Relaxed structures from a DFT study of the CsCl-type NiAl(110) / 27.6 O atoms per nm² / CsCl-type NiAl(110) junction

They can include metastable forms and reference structures, such as a clean host or a free molecule. Learned potentials proposed many of the starting structures, and made any amorphous part.

The stack (Al57Ni57O16), relaxed in r2SCAN under constraints:
130
Lattice="7.0148 0 0 2.3382 8.267 0 0 0 39" pbc="T T F"
Ni 3.507 0 6.5
Al 5.846 0.827 6.5
Ni 1.169 1.653 6.5
Al 3.507 2.48 6.5
Ni 5.846 3.307 6.5
Al 1.169 4.133 6.5
Ni 3.507 4.96 6.5
Al 5.846 5.787 6.5
Ni 8.184 6.614 6.5
Al 3.507 7.44 6.5
Ni 0 0 8.525
Al 2.338 0.827 8.525
Ni 4.676 1.653 8.525
Al 7.015 2.48 8.525
Ni 2.338 3.307 8.525
Al 4.676 4.133 8.525
Ni 7.015 4.96 8.525
Al 2.338 5.787 8.525
Ni 4.676 6.614 8.525
Al 7.015 7.44 8.525
Al 5.842 0.841 10.522
Al 3.507 2.482 10.537
Ni 5.853 3.312 10.541
Al 8.181 4.148 10.54
Ni 3.512 4.97 10.542
Al 5.864 5.791 10.548
Ni 8.2 6.624 10.548
Ni 3.512 0.007 10.571
Ni 1.172 1.658 10.557
Al 3.53 7.439 10.558
Ni 6.988 0.042 12.475
Ni 4.665 1.689 12.533
Ni 2.339 3.308 12.502
Al 4.679 4.14 12.548
Al 2.311 0.803 12.605
Al 7.023 2.498 12.579
Ni 7.025 4.983 12.567
Al 2.36 5.805 12.56
Ni 4.783 6.561 12.585
Al 7.056 7.472 12.584
Ni 5.844 3.3 14.437
Ni 3.502 7.475 14.402
Ni 1.136 1.696 14.504
Ni 3.491 5.004 14.457
Ni 8.215 6.601 14.468
Ni 5.887 8.231 14.472
Ni 5.841 0.781 14.577
Al 3.483 2.515 14.615
Ni 1.193 4.131 14.607
Al 5.836 5.733 15.005
Al 0.518 0.174 16.457
Al 7.037 3.202 16.601
Al 2.238 5.25 16.613
Al 7.162 7.563 16.564
O 6.101 6.129 16.886
O 8.77 7.026 17.265
O 6.896 1.567 17.369
O 5.502 3.532 17.605
O 8.181 4.161 17.647
O 4.026 8.034 17.671
O 4.388 0.522 17.84
O 3.531 5.333 17.822
Al 5.242 5.202 18.185
Al 5.433 1.896 18.285
Al 3.04 6.852 18.765
Al 5.325 8.258 18.756
Al 8.069 4.388 19.389
O 4.847 6.658 19.479
O 6.328 4.826 19.794
O 1.978 5.784 19.89
O 2.788 1.142 20.046
O 5.228 2.149 20.016
O 2.649 8.207 20.025
O 7.799 2.907 20.322
O 7.005 7.623 20.565
Al 1.223 1.252 20.883
Al 6.127 3.351 21.029
Al 5.834 6.25 20.979
Al 4.241 1.077 21.111
Al 8.692 7.119 21.089
Ni 5.112 4.688 22.88
Ni 0.389 0.394 23.028
Al 2.841 3.745 22.966
Ni 7.432 5.398 22.991
Ni 2.677 1.31 23.086
Ni 5.086 2.179 23.062
Ni 7.519 2.852 23.089
Ni 2.716 6.211 23.107
Ni 4.959 7.136 23.067
Ni 7.366 7.887 23.119
Al 6.283 3.828 24.88
Al 3.938 0.534 24.978
Ni 1.64 4.613 25.022
Al 3.991 5.49 24.966
Ni 6.288 6.309 25.022
Al 8.616 7.122 24.972
Ni 6.281 1.339 25.062
Al 1.598 2.147 25.051
Ni 3.944 3.013 25.097
Ni 3.925 7.975 25.111
Ni 2.792 1.339 27.041
Al 5.13 2.172 27.038
Ni 7.447 3.028 27.016
Al 2.781 3.836 27.04
Ni 5.134 4.645 26.993
Al 7.46 5.482 27.01
Ni 2.786 6.31 27.008
Al 5.13 7.125 27.033
Ni 7.457 7.955 27.019
Al 0.434 0.529 27.054
Al 3.958 0.526 29.046
Ni 6.296 1.353 29.046
Al 1.62 2.18 29.046
Ni 3.958 3.007 29.046
Al 6.296 3.833 29.046
Ni 1.62 4.66 29.046
Al 3.958 5.487 29.046
Ni 6.296 6.313 29.046
Al 8.635 7.14 29.046
Ni 3.958 7.967 29.046
Al 0.451 0.526 31.071
Ni 2.789 1.353 31.071
Al 5.127 2.18 31.071
Ni 7.466 3.007 31.071
Al 2.789 3.833 31.071
Ni 5.127 4.66 31.071
Al 7.466 5.487 31.071
Ni 2.789 6.313 31.071
Al 5.127 7.14 31.071
Ni 7.466 7.967 31.071

The stack (Al57Ni57O16), relaxed in r2SCAN under constraints:
130
Lattice="7.0148 0 0 2.3382 8.267 0 0 0 39" pbc="T T F"
Ni 3.507 0 6.5
Al 5.846 0.827 6.5
Ni 1.169 1.653 6.5
Al 3.507 2.48 6.5
Ni 5.846 3.307 6.5
Al 1.169 4.133 6.5
Ni 3.507 4.96 6.5
Al 5.846 5.787 6.5
Ni 8.184 6.614 6.5
Al 3.507 7.44 6.5
Ni 0 0 8.525
Al 2.338 0.827 8.525
Ni 4.676 1.653 8.525
Al 7.015 2.48 8.525
Ni 2.338 3.307 8.525
Al 4.676 4.133 8.525
Ni 7.015 4.96 8.525
Al 2.338 5.787 8.525
Ni 4.676 6.614 8.525
Al 7.015 7.44 8.525
Al 5.839 0.833 10.531
Al 3.509 2.476 10.549
Ni 5.857 3.301 10.546
Al 1.176 4.132 10.526
Ni 3.506 4.966 10.546
Al 5.854 5.787 10.531
Ni 8.19 6.615 10.549
Al 3.513 7.439 10.542
Ni 3.503 0.005 10.576
Ni 1.172 1.65 10.568
Ni 6.997 0.018 12.483
Ni 2.335 3.305 12.515
Al 4.673 4.132 12.545
Ni 7.027 4.962 12.499
Ni 4.725 6.577 12.527
Al 2.322 0.795 12.635
Ni 4.668 1.672 12.561
Al 7.03 2.481 12.595
Al 2.333 5.8 12.589
Al 7.043 7.463 12.587
Ni 5.852 3.286 14.447
Ni 3.505 7.487 14.449
Ni 1.169 1.697 14.53
Ni 3.491 5.015 14.467
Ni 8.171 6.629 14.526
Ni 5.916 8.21 14.535
Ni 5.891 0.793 14.563
Al 3.489 2.527 14.634
Ni 1.181 4.158 14.603
Al 5.868 5.732 14.614
Al 0.697 0.215 16.585
Al 7.086 3.289 16.621
Al 2.325 5.314 16.651
Al 7.221 7.556 16.685
O 8.9 7.093 17.255
O 6.982 1.642 17.358
O 1.225 4.232 17.649
O 5.602 3.622 17.67
O 6.281 6.489 17.733
O 4.462 0.668 17.794
O 3.606 5.365 17.856
O 4.12 8.051 17.851
Al 5.505 1.961 18.298
Al 5.265 5.216 18.404
Al 5.61 7.969 18.785
Al 3.101 6.871 18.862
Al 8.085 4.399 19.399
O 4.714 6.549 19.745
O 1.99 5.778 19.919
O 2.866 1.003 20.018
O 5.281 2.15 20.046
O 6.361 4.782 19.954
O 2.6 8.221 20.092
O 0.867 2.879 20.299
O 6.975 7.563 20.479
Al 1.317 1.215 20.803
Al 4.281 1.035 21.086
Al 6.225 3.284 21.084
Al 5.834 6.212 21.106
Al 8.649 7.094 21.101
Ni 0.418 0.387 23.045
Al 2.857 3.726 22.999
Ni 5.156 4.615 22.997
Ni 7.466 5.387 23.032
Ni 2.706 1.285 23.093
Ni 5.119 2.121 23.084
Ni 7.539 2.84 23.135
Ni 2.749 6.202 23.146
Ni 7.408 7.861 23.144
Ni 5.008 7.105 23.166
Al 3.949 0.489 25.005
Al 6.319 3.777 24.952
Al 4.011 5.455 25.011
Al 8.634 7.077 25.01
Ni 6.302 1.291 25.103
Al 1.627 2.104 25.079
Ni 3.973 2.973 25.122
Ni 1.665 4.572 25.067
Ni 6.324 6.257 25.081
Ni 3.92 7.946 25.15
Ni 5.156 4.602 27.039
Ni 2.805 6.264 27.049
Al 0.451 0.484 27.099
Ni 2.812 1.295 27.073
Al 5.149 2.126 27.077
Ni 7.473 2.975 27.061
Al 2.807 3.788 27.078
Al 7.485 5.434 27.06
Al 5.146 7.083 27.07
Ni 7.472 7.91 27.053
Al 3.977 0.478 29.087
Ni 6.316 1.305 29.087
Al 1.639 2.131 29.087
Ni 3.977 2.958 29.087
Al 6.316 3.785 29.087
Ni 1.639 4.611 29.087
Al 3.977 5.438 29.087
Ni 6.316 6.265 29.087
Al 8.654 7.091 29.087
Ni 3.977 7.918 29.087
Al 0.47 0.478 31.112
Ni 2.808 1.305 31.112
Al 5.147 2.131 31.112
Ni 7.485 2.958 31.112
Al 2.808 3.785 31.112
Ni 5.147 4.611 31.112
Al 7.485 5.438 31.112
Ni 2.808 6.265 31.112
Al 5.147 7.091 31.112
Ni 7.485 7.918 31.112

The stack (Al57Ni57O16), relaxed in r2SCAN under constraints:
130
Lattice="7.0148 0 0 2.3382 8.267 0 0 0 39" pbc="T T F"
Ni 3.507 0 6.5
Al 5.846 0.827 6.5
Ni 1.169 1.653 6.5
Al 3.507 2.48 6.5
Ni 5.846 3.307 6.5
Al 1.169 4.133 6.5
Ni 3.507 4.96 6.5
Al 5.846 5.787 6.5
Ni 8.184 6.614 6.5
Al 3.507 7.44 6.5
Ni 0 0 8.525
Al 2.338 0.827 8.525
Ni 4.676 1.653 8.525
Al 7.015 2.48 8.525
Ni 2.338 3.307 8.525
Al 4.676 4.133 8.525
Ni 7.015 4.96 8.525
Al 2.338 5.787 8.525
Ni 4.676 6.614 8.525
Al 7.015 7.44 8.525
Al 5.839 0.833 10.533
Ni 5.861 3.3 10.546
Al 1.179 4.129 10.522
Ni 3.508 4.962 10.543
Al 5.854 5.787 10.526
Ni 8.19 6.612 10.54
Al 3.509 7.442 10.541
Ni 3.493 0.009 10.571
Ni 1.175 1.648 10.573
Al 3.512 2.474 10.551
Ni 6.991 0.013 12.491
Ni 2.341 3.302 12.515
Al 4.689 4.127 12.54
Ni 7.033 4.961 12.492
Ni 4.723 6.584 12.512
Ni 4.672 1.666 12.567
Al 7.032 2.477 12.6
Al 2.339 5.799 12.574
Al 7.036 7.464 12.559
Al 2.307 0.804 12.656
Ni 3.523 5.028 14.441
Ni 5.877 3.298 14.464
Ni 8.185 6.658 14.489
Ni 3.537 7.497 14.459
Ni 5.946 8.234 14.513
Ni 5.916 0.823 14.613
Ni 1.157 1.759 14.601
Al 3.505 2.543 14.626
Ni 1.202 4.196 14.578
Al 5.882 5.759 14.587
Al 0.701 0.313 16.539
Al 7.15 3.33 16.601
Al 2.371 5.415 16.56
Al 7.272 7.62 16.608
O 8.957 7.186 17.246
O 5.624 3.688 17.604
O 1.251 4.364 17.584
O 4.528 0.735 17.725
O 7.153 1.751 17.682
O 6.304 6.57 17.694
O 3.638 5.454 17.802
O 1.8 0.003 17.924
Al 5.453 2.073 18.296
Al 5.29 5.282 18.368
Al 3.093 6.888 18.835
Al 5.745 7.992 18.788
Al 1.212 1.338 19.264
Al 8.068 4.55 19.326
O 4.71 6.617 19.696
O 2.863 1.158 19.826
O 0.193 0.05 19.908
O 6.365 4.865 19.936
O 1.974 5.888 19.909
O 5.251 2.256 20.034
O 0.88 2.933 20.018
O 6.906 7.695 20.381
Al 4.135 1.199 21.05
Al 6.363 3.279 21.026
Al 8.607 7.291 21.025
Al 5.808 6.296 21.09
Ni 0.401 0.615 23.041
Ni 5.131 2.295 23.031
Al 2.836 3.929 22.962
Ni 5.181 4.753 22.985
Ni 7.48 5.596 22.979
Ni 2.758 1.453 23.129
Ni 2.767 6.418 23.07
Ni 5.045 7.282 23.132
Ni 7.399 8.061 23.076
Ni 7.482 3.113 23.161
Al 8.712 7.369 24.944
Al 4.036 0.762 24.984
Al 1.696 2.395 25.049
Al 6.369 4.073 24.976
Ni 1.719 4.862 25.038
Al 4.073 5.734 24.95
Ni 6.378 1.587 25.073
Ni 4.042 3.256 25.077
Ni 6.412 6.532 25.052
Ni 3.991 8.241 25.087
Ni 2.889 1.588 27.036
Al 5.221 2.418 27.043
Ni 7.551 3.262 27.035
Al 2.882 4.08 27.037
Ni 5.221 4.904 27.012
Al 7.561 5.728 27.033
Ni 2.88 6.557 26.995
Al 5.218 7.377 27.023
Ni 7.558 8.201 27.011
Al 0.531 0.771 27.06
Al 4.055 0.771 29.049
Ni 6.393 1.598 29.049
Al 1.717 2.425 29.049
Ni 4.055 3.251 29.049
Al 6.393 4.078 29.049
Ni 1.717 4.905 29.049
Al 4.055 5.731 29.049
Ni 6.393 6.558 29.049
Al 8.731 7.385 29.049
Ni 4.055 8.212 29.049
Al 0.548 0.771 31.074
Ni 2.886 1.598 31.074
Al 5.224 2.425 31.074
Ni 7.562 3.251 31.074
Al 2.886 4.078 31.074
Ni 5.224 4.905 31.074
Al 7.562 5.731 31.074
Ni 2.886 6.558 31.074
Al 5.224 7.385 31.074
Ni 7.562 8.212 31.074

The stack (Al58Ni58O16), relaxed in r2SCAN under constraints:
132
Lattice="7.0148 0 0 2.3382 8.267 0 0 0 39" pbc="T T F"
Ni 3.507 0 6.5
Al 5.846 0.827 6.5
Ni 1.169 1.653 6.5
Al 3.507 2.48 6.5
Ni 5.846 3.307 6.5
Al 1.169 4.133 6.5
Ni 3.507 4.96 6.5
Al 5.846 5.787 6.5
Ni 8.184 6.614 6.5
Al 3.507 7.44 6.5
Ni 0 0 8.525
Al 2.338 0.827 8.525
Ni 4.676 1.653 8.525
Al 7.015 2.48 8.525
Ni 2.338 3.307 8.525
Al 4.676 4.133 8.525
Ni 7.015 4.96 8.525
Al 2.338 5.787 8.525
Ni 4.676 6.614 8.525
Al 7.015 7.44 8.525
Ni 3.501 0.008 10.502
Al 5.853 0.829 10.517
Ni 1.162 1.665 10.541
Al 3.507 2.494 10.537
Ni 5.855 3.309 10.543
Al 5.856 5.784 10.541
Al 3.502 7.439 10.549
Al 1.177 4.142 10.553
Ni 3.495 4.975 10.586
Ni 8.212 6.599 10.572
Ni 6.983 0.035 12.514
Al 2.329 0.79 12.527
Ni 4.69 1.671 12.484
Ni 2.356 3.308 12.536
Ni 4.705 6.59 12.515
Al 6.995 7.495 12.504
Al 7.01 2.521 12.601
Al 4.712 4.139 12.578
Ni 7.047 4.991 12.557
Al 2.368 5.777 12.768
Ni 1.199 1.635 14.422
Ni 3.492 0.068 14.516
Al 3.541 2.462 14.526
Ni 8.057 6.877 14.473
Ni 3.466 7.357 14.472
Ni 5.863 0.965 14.605
Ni 5.936 3.402 14.639
Ni 1.264 4.22 14.622
Al 5.892 5.862 14.618
Ni 3.738 4.793 14.742
Al 2.18 5.79 16.206
Al 1.849 0.254 16.387
Al 7.625 2.814 16.443
Al 4.751 0.854 16.658
Al 4.894 3.965 16.772
O 1.617 1.726 17.42
O 3.388 0.015 17.548
O 3.381 7.192 17.502
O 4.281 2.469 17.673
O 5.3 5.428 17.726
O 8.161 5.941 17.752
O 6.686 3.395 17.879
O 5.984 0.671 17.955
Al 8.906 7.394 18.416
Al 4.897 6.988 18.493
Al 6.85 5.055 18.605
Al 2.885 1.616 18.708
Al 5.781 2.169 19.052
O 2.136 0.104 19.748
O 6.016 6.455 19.825
O 2.539 2.928 19.895
O 4.383 1.232 20.002
O 5.207 3.713 20.056
O 2.1 7.198 20.122
O 7.113 1.807 20.244
O 7.632 4.731 20.256
Al 0.736 0.27 20.95
Al 5.994 8.039 20.939
Al 3.957 2.797 21.008
Al 1.128 3.112 20.969
Al 5.845 5.011 21.16
Al 8.463 6.06 21.361
Ni 2.315 0.285 22.907
Ni 4.702 6.159 22.929
Ni 6.953 6.945 22.918
Ni 4.647 1.181 22.997
Ni 7.155 1.823 23.028
Ni 2.484 2.694 22.999
Ni 2.628 5.037 23.039
Ni 4.791 3.664 23.057
Ni 7.248 4.345 23.051
Ni 2.431 7.556 23.088
Al 5.851 5.122 24.849
Al 5.798 0.133 24.85
Al 1.205 3.385 24.948
Ni 8.202 5.907 24.944
Ni 1.155 0.898 25.049
Al 3.5 1.75 24.958
Ni 5.858 2.608 25.006
Al 3.517 6.67 24.966
Ni 5.789 7.58 25.023
Ni 3.539 4.186 25.132
Ni 7.009 4.239 26.946
Al 7.007 6.706 26.949
Ni 2.308 7.543 26.949
Al 2.324 0.087 27.007
Ni 4.677 0.907 26.969
Al 7.005 1.751 26.989
Ni 2.333 2.573 26.995
Al 4.697 3.384 27.017
Al 2.318 5.067 26.993
Ni 4.681 5.863 26.978
Al 5.834 0.084 28.999
Ni 1.158 0.911 28.999
Al 3.496 1.738 28.999
Ni 5.834 2.565 28.999
Al 1.158 3.391 28.999
Ni 3.496 4.218 28.999
Al 5.834 5.045 28.999
Ni 8.173 5.871 28.999
Al 3.496 6.698 28.999
Ni 5.834 7.525 28.999
Al 2.327 0.084 31.024
Ni 4.665 0.911 31.024
Al 7.003 1.738 31.024
Ni 2.327 2.565 31.024
Al 4.665 3.391 31.024
Ni 7.003 4.218 31.024
Al 2.327 5.045 31.024
Ni 4.665 5.871 31.024
Al 7.003 6.698 31.024
Ni 2.327 7.525 31.024

The stack (Al57Ni57O16), relaxed in r2SCAN under constraints:
130
Lattice="7.0148 0 0 2.3382 8.267 0 0 0 39" pbc="T T F"
Ni 3.507 0 6.5
Al 5.846 0.827 6.5
Ni 1.169 1.653 6.5
Al 3.507 2.48 6.5
Ni 5.846 3.307 6.5
Al 1.169 4.133 6.5
Ni 3.507 4.96 6.5
Al 5.846 5.787 6.5
Ni 8.184 6.614 6.5
Al 3.507 7.44 6.5
Ni 0 0 8.525
Al 2.338 0.827 8.525
Ni 4.676 1.653 8.525
Al 7.015 2.48 8.525
Ni 2.338 3.307 8.525
Al 4.676 4.133 8.525
Ni 7.015 4.96 8.525
Al 2.338 5.787 8.525
Ni 4.676 6.614 8.525
Al 7.015 7.44 8.525
Al 5.837 0.83 10.534
Ni 5.859 3.298 10.546
Al 1.177 4.127 10.522
Ni 3.506 4.96 10.543
Al 5.852 5.785 10.527
Ni 8.189 6.61 10.541
Al 3.507 7.44 10.541
Ni 3.491 0.007 10.572
Ni 1.172 1.646 10.573
Al 3.51 2.472 10.551
Ni 6.987 0.009 12.494
Ni 2.336 3.299 12.515
Al 4.685 4.123 12.54
Ni 7.03 4.955 12.492
Ni 4.719 6.581 12.513
Ni 4.667 1.662 12.568
Al 7.028 2.473 12.601
Al 2.336 5.796 12.576
Al 7.034 7.46 12.56
Al 2.302 0.801 12.657
Ni 3.518 5.022 14.443
Ni 5.87 3.293 14.464
Ni 8.181 6.653 14.493
Ni 3.533 7.492 14.462
Ni 5.94 8.228 14.512
Ni 5.909 0.819 14.617
Ni 1.149 1.755 14.605
Al 3.499 2.536 14.626
Ni 1.196 4.191 14.581
Al 5.878 5.754 14.586
Al 0.678 0.306 16.539
Al 7.135 3.322 16.602
Al 2.351 5.407 16.562
Al 7.254 7.62 16.609
O 8.937 7.18 17.253
O 5.609 3.685 17.605
O 1.237 4.35 17.589
O 4.507 0.735 17.723
O 7.13 1.743 17.688
O 6.284 6.571 17.694
O 3.622 5.451 17.8
O 4.115 8.264 17.928
Al 5.43 2.072 18.299
Al 5.274 5.281 18.365
Al 3.077 6.883 18.835
Al 5.727 7.994 18.788
Al 1.19 1.331 19.259
Al 8.057 4.533 19.331
O 4.689 6.611 19.697
O 2.841 1.16 19.824
O 0.178 0.042 19.925
O 6.352 4.867 19.932
O 1.958 5.878 19.901
O 5.228 2.257 20.037
O 0.853 2.923 20.028
O 6.88 7.698 20.368
Al 6.336 3.292 21.021
Al 8.56 7.261 21.005
Al 4.111 1.208 21.059
Al 5.793 6.3 21.082
Al 0.582 0.836 23.035
Ni 5.27 2.392 23.04
Ni 5.326 4.811 23.003
Ni 7.549 5.764 22.995
Ni 7.599 3.306 23.14
Ni 2.953 4.096 23.126
Ni 2.794 6.659 23.104
Ni 5.217 7.366 23.149
Ni 7.614 8.196 23.123
Ni 2.966 1.57 23.179
Al 4.131 5.775 24.901
Al 4.129 0.806 25.045
Al 1.801 2.512 25.034
Al 6.455 4.133 25.006
Ni 1.776 4.963 25.048
Ni 1.745 0.032 25.112
Ni 6.461 1.643 25.122
Ni 4.15 3.289 25.09
Ni 6.463 6.607 25.111
Al 8.772 7.421 25.066
Ni 5.283 4.97 27.022
Ni 2.977 6.596 27.03
Ni 5.287 0.001 27.08
Al 0.611 0.826 27.086
Ni 2.95 1.654 27.06
Al 5.288 2.487 27.082
Ni 7.629 3.31 27.054
Al 2.956 4.137 27.056
Al 7.636 5.78 27.069
Al 5.292 7.436 27.069
Al 4.125 0.826 29.082
Ni 6.464 1.652 29.082
Al 1.787 2.479 29.082
Ni 4.125 3.306 29.082
Al 6.464 4.133 29.082
Ni 1.787 4.959 29.082
Al 4.125 5.786 29.082
Ni 6.464 6.613 29.082
Al 8.802 7.439 29.082
Ni 4.125 8.266 29.082
Al 0.618 0.826 31.107
Ni 2.956 1.652 31.107
Al 5.294 2.479 31.107
Ni 7.633 3.306 31.107
Al 2.956 4.133 31.107
Ni 5.294 4.959 31.107
Al 7.633 5.786 31.107
Ni 2.956 6.613 31.107
Al 5.294 7.439 31.107
Ni 7.633 8.266 31.107

The stack (Al58Ni58O16), relaxed in r2SCAN under constraints:
132
Lattice="7.0148 0 0 2.3382 8.267 0 0 0 39" pbc="T T F"
Ni 3.507 0 6.5
Al 5.846 0.827 6.5
Ni 1.169 1.653 6.5
Al 3.507 2.48 6.5
Ni 5.846 3.307 6.5
Al 1.169 4.133 6.5
Ni 3.507 4.96 6.5
Al 5.846 5.787 6.5
Ni 8.184 6.614 6.5
Al 3.507 7.44 6.5
Ni 0 0 8.525
Al 2.338 0.827 8.525
Ni 4.676 1.653 8.525
Al 7.015 2.48 8.525
Ni 2.338 3.307 8.525
Al 4.676 4.133 8.525
Ni 7.015 4.96 8.525
Al 2.338 5.787 8.525
Ni 4.676 6.614 8.525
Al 7.015 7.44 8.525
Al 5.841 0.83 10.541
Ni 5.864 3.298 10.542
Al 1.179 4.128 10.523
Ni 3.502 4.965 10.54
Al 5.852 5.788 10.522
Ni 8.188 6.611 10.544
Al 3.502 7.445 10.548
Ni 3.491 0.01 10.572
Ni 1.175 1.647 10.576
Al 3.513 2.473 10.551
Ni 6.984 0.017 12.522
Ni 2.343 3.297 12.517
Al 4.684 4.128 12.525
Ni 7.027 4.964 12.487
Ni 4.721 6.585 12.505
Ni 4.674 1.664 12.57
Al 7.034 2.478 12.604
Al 2.335 5.802 12.585
Al 7.031 7.467 12.564
Al 2.302 0.802 12.667
Ni 5.858 3.312 14.448
Ni 3.533 5.011 14.438
Ni 8.187 6.677 14.514
Ni 3.556 7.465 14.478
Ni 5.94 8.237 14.527
Ni 1.145 1.765 14.633
Al 3.504 2.531 14.628
Ni 1.197 4.204 14.553
Al 5.883 5.766 14.575
Ni 5.893 0.849 14.675
Al 0.672 0.287 16.505
Al 7.107 3.301 16.541
Al 2.325 5.441 16.508
Al 7.249 7.657 16.608
O 8.93 7.231 17.333
O 8.194 4.381 17.525
O 5.567 3.659 17.571
O 6.289 6.55 17.694
O 4.455 0.739 17.815
O 7.109 1.755 17.778
O 3.596 5.451 17.777
O 1.797 0.025 17.957
Al 5.402 2.084 18.32
Al 5.257 5.25 18.313
Al 3.069 6.85 18.826
Al 5.759 7.902 18.827
Al 1.243 1.342 19.136
Al 8.034 4.573 19.257
O 4.703 6.546 19.695
O 1.342 2.973 19.94
O 6.341 4.76 19.898
O 1.935 5.897 19.879
O 0.338 0.032 20.096
O 2.73 0.881 20.094
O 5.181 2.252 20.066
O 6.944 7.647 20.325
Al 5.818 6.267 21.138
Al 8.51 7.148 21.128
Al 4.224 1.099 21.182
Al 5.831 3.503 21.221
Al 1.56 0.107 21.571
Al 1.687 2.939 21.74
Ni 5.045 4.983 23.049
Ni 7.31 1.295 23.135
Ni 2.833 1.541 23.139
Ni 7.416 6.023 23.072
Ni 5.126 0.151 23.228
Ni 4.957 2.589 23.164
Ni 7.142 3.66 23.203
Ni 2.695 4.421 23.204
Ni 2.689 6.96 23.178
Ni 5.244 7.387 23.152
Al 1.687 2.885 24.936
Al 4.055 6.181 25.025
Ni 1.73 0.375 25.121
Al 8.757 7.927 25.142
Al 4.067 1.246 25.152
Ni 6.336 2.169 25.227
Ni 4.025 3.731 25.189
Al 6.34 4.644 25.154
Ni 1.683 5.424 25.178
Ni 6.443 7.067 25.245
Al 0.567 1.292 27.125
Ni 2.865 2.137 27.117
Ni 7.581 3.76 27.118
Al 2.884 4.599 27.139
Ni 2.92 7.073 27.132
Al 5.229 7.916 27.15
Ni 5.244 0.479 27.171
Al 5.213 2.964 27.178
Ni 5.219 5.452 27.159
Al 7.585 6.25 27.181
Ni 1.735 0.485 29.166
Al 4.073 1.311 29.166
Ni 6.412 2.138 29.166
Al 1.735 2.965 29.166
Ni 4.073 3.791 29.166
Al 6.412 4.618 29.166
Ni 1.735 5.445 29.166
Al 4.073 6.271 29.166
Ni 6.412 7.098 29.166
Al 8.75 7.925 29.166
Ni 5.242 0.485 31.191
Al 0.566 1.311 31.191
Ni 2.904 2.138 31.191
Al 5.242 2.965 31.191
Ni 7.581 3.791 31.191
Al 2.904 4.618 31.191
Ni 5.242 5.445 31.191
Al 7.581 6.271 31.191
Ni 2.904 7.098 31.191
Al 5.242 7.925 31.191

The stack (Al57Ni57O16), relaxed in r2SCAN under constraints:
130
Lattice="7.0148 0 0 2.3382 8.267 0 0 0 39" pbc="T T F"
Ni 3.507 0 6.5
Al 5.846 0.827 6.5
Ni 1.169 1.653 6.5
Al 3.507 2.48 6.5
Ni 5.846 3.307 6.5
Al 1.169 4.133 6.5
Ni 3.507 4.96 6.5
Al 5.846 5.787 6.5
Ni 8.184 6.614 6.5
Al 3.507 7.44 6.5
Ni 0 0 8.525
Al 2.338 0.827 8.525
Ni 4.676 1.653 8.525
Al 7.015 2.48 8.525
Ni 2.338 3.307 8.525
Al 4.676 4.133 8.525
Ni 7.015 4.96 8.525
Al 2.338 5.787 8.525
Ni 4.676 6.614 8.525
Al 7.015 7.44 8.525
Al 5.845 0.839 10.532
Al 3.512 2.481 10.533
Al 8.18 4.148 10.535
Ni 3.515 4.971 10.537
Ni 3.517 0.004 10.576
Ni 1.168 1.663 10.551
Ni 5.856 3.308 10.552
Al 5.858 5.794 10.551
Ni 8.186 6.627 10.552
Al 3.523 7.444 10.551
Ni 7 0.026 12.493
Ni 4.669 1.698 12.538
Ni 2.351 3.31 12.483
Al 2.354 5.8 12.54
Al 2.306 0.826 12.586
Al 7.044 2.488 12.597
Al 4.68 4.153 12.554
Ni 7.016 4.985 12.562
Ni 4.749 6.595 12.583
Al 7.044 7.481 12.615
Ni 5.85 3.28 14.439
Ni 3.474 5.036 14.44
Ni 8.281 6.6 14.444
Ni 3.503 0.05 14.486
Ni 3.519 7.508 14.487
Ni 5.843 0.789 14.558
Ni 1.15 1.657 14.552
Al 3.475 2.547 14.628
Ni 1.203 4.107 14.567
Al 5.87 5.745 14.819
Al 7.059 3.054 16.571
Al 2.063 5.334 16.588
Al 6.973 7.634 16.585
O 6.039 6.082 16.653
Al 2.936 8.188 16.684
O 8.59 7.036 17.137
O 6.998 1.434 17.395
O 8.034 4.228 17.563
O 3.506 5.333 17.61
O 5.542 3.342 17.684
Al 5.214 5.034 17.813
O 4.291 0.618 17.863
O 4.034 7.845 18.069
Al 5.573 1.726 18.403
Al 2.76 0.782 18.771
O 2.282 2.361 19.135
Al 3.53 6.411 19.133
Al 1.528 3.871 19.24
O 5.196 5.698 19.478
O 2.414 5.201 19.945
O 5.668 1.464 20.158
O 7.073 3.893 20.302
O 3.144 0.234 20.411
O 3.045 7.476 20.53
Al 6.164 5.367 20.953
O 7.421 6.726 21.007
Al 4.724 0.241 21.21
Al 6.523 2.556 21.395
Al 2.107 6.18 21.405
Al 1.734 0.261 21.509
Al 3.146 2.754 22.85
Ni 5.316 3.867 23.076
Ni 5.376 1.35 23.248
Ni 0.891 1.77 23.177
Ni 7.789 4.293 23.213
Ni 5.249 6.218 23.225
Ni 3.075 5.118 23.33
Ni 7.601 6.963 23.301
Ni 3.143 0.355 23.412
Ni 3.074 7.542 23.438
Al 6.469 5.127 25.047
Al 6.423 0.187 25.135
Ni 6.457 2.673 25.191
Al 1.796 3.439 25.156
Al 4.114 1.774 25.252
Ni 4.151 4.205 25.341
Ni 1.786 5.96 25.253
Al 4.152 6.713 25.292
Ni 1.749 0.946 25.357
Ni 6.469 7.548 25.377
Al 0.594 1.813 27.239
Ni 2.946 2.627 27.247
Ni 7.625 4.279 27.192
Al 2.948 0.133 27.29
Ni 5.298 0.944 27.254
Al 5.316 3.428 27.257
Al 2.953 5.099 27.251
Ni 5.327 5.901 27.255
Al 7.651 6.736 27.269
Ni 2.936 7.591 27.252
Al 6.466 0.137 29.271
Ni 1.789 0.964 29.271
Al 4.128 1.791 29.271
Ni 6.466 2.617 29.271
Al 1.789 3.444 29.271
Ni 4.128 4.271 29.271
Al 6.466 5.097 29.271
Ni 1.789 5.924 29.271
Al 4.128 6.751 29.271
Ni 6.466 7.577 29.271
Al 2.958 0.137 31.296
Ni 5.297 0.964 31.296
Al 0.62 1.791 31.296
Ni 2.958 2.617 31.296
Al 5.297 3.444 31.296
Ni 7.635 4.271 31.296
Al 2.958 5.097 31.296
Ni 5.297 5.924 31.296
Al 7.635 6.751 31.296
Ni 2.958 7.577 31.296
